Relaxed structures: Au(111) on MoN(0001) (δ-MoN structure)

The metal film is strained to fit the substrate, and the learned potential PET-MAD placed it. DFT then relaxed the substrate's upper half and the film's two nearest planes, with the rest of the film rigid.

The strained film alone (52 Au atoms), relaxed in r2SCAN+rVV10:
52
Lattice="-8.5851 4.9566 0 0 -9.9133 0 0 0 31.5648" pbc="T T F"
Au -6.624 -3.678 17.014
Au -5.323 -6.034 17.186
Au -8.519 -1.697 17.463
Au -1.581 -3.564 17.733
Au -7.412 0.966 17.891
Au -1.818 -8.732 18.043
Au -4.571 1.289 18.053
Au -2.771 -6.171 18.151
Au -0.202 -1.216 18.158
Au -5.842 -1.299 18.277
Au -3.076 -1.214 18.334
Au -4.277 -3.753 18.488
Au -8.007 -3.754 19.318
Au -6.414 3.005 19.451
Au -0.634 -5.25 19.672
Au -1.64 -2.656 20.516
Au -4.002 -7.366 20.739
Au -5.279 0.235 20.686
Au -5.872 -4.576 20.896
Au -2.523 -0.01 20.931
Au -3.097 -4.884 20.973
Au -4.325 -2.298 20.963
Au -7.128 -1.754 20.981
Au -1.266 -7.464 21.066
Au -8.365 4.159 21.094
Au -7.706 1.329 21.17
Au -1.782 -8.778 23.472
Au -2.443 -6.109 23.472
Au -5.084 -5.346 23.472
Au -7.726 -4.584 23.472
Au -0.462 -4.202 23.472
Au -3.103 -3.44 23.472
Au -5.745 -2.677 23.472
Au -8.386 -1.915 23.472
Au -1.122 -1.533 23.472
Au -3.764 -0.771 23.472
Au -6.405 -0.008 23.472
Au -4.424 1.898 23.472
Au -7.065 2.661 23.472
Au -1.342 -7.253 25.839
Au -3.984 -6.49 25.839
Au -6.625 -5.728 25.839
Au -2.002 -4.584 25.839
Au -4.644 -3.821 25.839
Au -7.286 -3.059 25.839
Au -0.021 -2.677 25.839
Au -2.663 -1.915 25.839
Au -5.304 -1.152 25.839
Au -7.946 -0.39 25.839
Au -0.682 -0.008 25.839
Au -3.323 0.754 25.839
Au -5.965 1.517 25.839

The substrate's slab alone (48 Mo and 48 N atoms), relaxed in r2SCAN+rVV10:
96
Lattice="-8.5851 4.9566 0 0 -9.9133 0 0 0 31.5648" pbc="T T F"
N -1.439 -9.08 5.5
N -2.871 -6.617 5.509
N -7.153 -4.122 5.507
N -4.301 -4.123 5.5
N -1.429 -4.122 5.507
N -5.732 -1.66 5.509
N -0.009 -1.66 5.509
N -7.163 0.833 5.5
N -4.291 0.835 5.507
Mo -1.475 -7.459 6.607
Mo -5.726 -4.912 6.609
Mo -0.003 -4.912 6.609
Mo -7.111 -2.505 6.612
Mo -4.337 -2.502 6.607
Mo -1.388 -2.505 6.612
Mo -2.865 0.045 6.609
Mo -7.198 2.454 6.607
Mo -4.25 2.451 6.612
Mo -2.863 -4.957 6.669
Mo -5.725 0 6.669
Mo -0.001 0 6.669
N -8.582 -1.658 7.914
N -2.858 -1.658 7.914
N -5.72 3.298 7.914
N -1.452 -9.073 8.061
N -2.861 -6.61 8.106
N -7.145 -4.136 8.093
N -4.314 -4.116 8.061
N -1.422 -4.136 8.093
N -5.722 -1.653 8.106
N -7.176 0.84 8.061
N -4.283 0.821 8.093
N -8.584 3.303 8.106
Mo -7.264 -2.44 9.449
Mo -1.541 -2.44 9.449
Mo -4.403 2.517 9.449
Mo -0.07 -9.855 9.484
Mo -1.311 -7.408 9.453
Mo -5.675 -5.083 9.457
Mo -2.931 -4.899 9.484
Mo -4.173 -2.451 9.453
Mo -8.537 -0.127 9.457
Mo -2.813 -0.127 9.457
Mo -5.793 0.058 9.484
Mo -7.034 2.506 9.453
N -5.723 -3.304 10.747
N 0 -3.304 10.747
N -2.862 1.652 10.747
N 0 -8.262 10.925
N -4.292 -5.782 10.925
N -1.432 -5.782 10.925
N -2.862 -3.305 10.925
N -7.154 -0.826 10.925
N -4.293 -0.826 10.925
N -1.43 -0.826 10.925
N -5.723 1.651 10.925
N -7.155 4.131 10.925
Mo -1.497 -7.503 12.273
Mo -8.558 -4.97 12.286
Mo -2.834 -4.97 12.286
Mo -5.742 -4.822 12.288
Mo -0.018 -4.822 12.288
Mo -7.106 -2.539 12.268
Mo -4.358 -2.546 12.273
Mo -1.383 -2.539 12.268
Mo -5.696 -0.013 12.286
Mo -2.88 0.134 12.288
Mo -7.22 2.41 12.273
Mo -4.244 2.418 12.268
N -1.416 -9.075 13.704
N -5.732 -6.589 13.672
N -0.009 -6.589 13.672
N -4.278 -4.118 13.704
N -2.87 -1.632 13.672
N -7.14 0.839 13.704
N -7.16 -4.117 13.761
N -1.436 -4.117 13.761
N -4.298 0.839 13.761
Mo -4.27 -7.38 14.991
Mo -7.132 -2.423 14.991
Mo -1.408 -2.423 14.991
Mo -0.019 -9.861 15.108
Mo -1.427 -7.441 15.075
Mo -5.686 -4.937 15.077
Mo -2.881 -4.904 15.108
Mo -4.289 -2.484 15.075
Mo -8.548 0.019 15.077
Mo -2.824 0.019 15.077
Mo -5.743 0.053 15.108
Mo -7.151 2.472 15.075
N -2.868 -6.594 16.066
N -5.73 -1.638 16.066
N -0.007 -1.638 16.066
N -1.425 -9.054 16.213
N -4.287 -4.097 16.213
N -7.148 0.859 16.213

The strained film alone (52 Au atoms), relaxed in r2SCAN+rVV10:
52
Lattice="-8.5851 4.9566 0 0 -9.9133 0 0 0 31.5648" pbc="T T F"
Au -0.535 -8.041 17.968
Au -3.176 -7.278 17.968
Au -5.818 -6.515 17.968
Au -1.195 -5.372 17.968
Au -3.837 -4.609 17.968
Au -6.478 -3.846 17.968
Au -1.856 -2.703 17.968
Au -4.497 -1.94 17.968
Au -7.139 -1.177 17.968
Au -2.516 -0.034 17.968
Au -5.157 0.729 17.968
Au -7.799 1.491 17.968
Au -8.459 4.16 17.968
Au -2.08 -8.424 20.601
Au -0.099 -6.518 20.601
Au -2.741 -5.755 20.601
Au -5.382 -4.993 20.601
Au -8.024 -4.23 20.601
Au -0.76 -3.849 20.601
Au -3.401 -3.087 20.601
Au -6.043 -2.324 20.601
Au -1.42 -1.18 20.601
Au -4.062 -0.418 20.601
Au -6.703 0.345 20.601
Au -4.722 2.251 20.601
Au -7.364 3.014 20.601
Au -1.641 -6.894 23.146
Au -4.283 -6.132 23.146
Au -6.925 -5.369 23.146
Au -2.302 -4.225 23.146
Au -4.943 -3.463 23.146
Au -7.585 -2.7 23.146
Au -0.321 -2.319 23.146
Au -2.962 -1.556 23.146
Au -5.604 -0.794 23.146
Au -8.245 -0.031 23.146
Au -0.981 0.35 23.146
Au -3.623 1.113 23.146
Au -6.264 1.875 23.146
Au -0.541 -8.038 25.513
Au -3.182 -7.275 25.513
Au -5.824 -6.513 25.513
Au -1.201 -5.369 25.513
Au -3.843 -4.606 25.513
Au -6.484 -3.844 25.513
Au -1.862 -2.7 25.513
Au -4.503 -1.937 25.513
Au -7.145 -1.175 25.513
Au -2.522 -0.031 25.513
Au -5.164 0.731 25.513
Au -7.805 1.494 25.513
Au -8.465 4.163 25.513
